Relaxed crystal structures

NaLaMg2Pb2 (P4/nmm), relaxed in r2SCAN:
{"group": "P4/nmm", "origin": 2, "cell": {"a": 4.719, "c": 15.744}, "sites": [["Mg", "4f", 0.75, 0.25, 0.2564], ["Pb", "2c", 0.25, 0.25, 0.1231], ["La", "2c", 0.25, 0.25, 0.9086], ["Pb", "2c", 0.25, 0.25, 0.6341], ["Na", "2c", 0.25, 0.25, 0.4277]]}

KLaMg2Pb2 (P4/nmm), no spin, relaxed in r2SCAN:
{"group": "P4/nmm", "origin": 2, "cell": {"a": 4.804, "c": 16.417}, "sites": [["Mg", "4f", 0.75, 0.25, 0.2441], ["Pb", "2c", 0.25, 0.25, 0.1167], ["La", "2c", 0.25, 0.25, 0.9109], ["Pb", "2c", 0.25, 0.25, 0.6566], ["K", "2c", 0.25, 0.25, 0.4256]]}

Cs5LiMgPb2 (I-4m2), relaxed in r2SCAN:
{"group": "I-4m2", "cell": {"a": 5.367, "c": 38.903}, "sites": [["Mg", "2a", 0, 0, 0], ["Li", "2b", 0, 0, 0.5], ["Pb", "4f", 0, 0.5, 0.0374], ["Cs", "4f", 0, 0.5, 0.9286], ["Cs", "4f", 0, 0.5, 0.1424], ["Cs", "2d", 0, 0.5, 0.75]]}

CsRbMgPb (P4/nmm), no spin, relaxed in r2SCAN:
{"group": "P4/nmm", "origin": 2, "cell": {"a": 5.159, "c": 15.798}, "sites": [["Mg", "2a", 0.75, 0.25, 0], ["Pb", "2c", 0.25, 0.25, 0.1048], ["Rb", "2c", 0.25, 0.25, 0.8249], ["Cs", "2c", 0.25, 0.25, 0.3627]]}
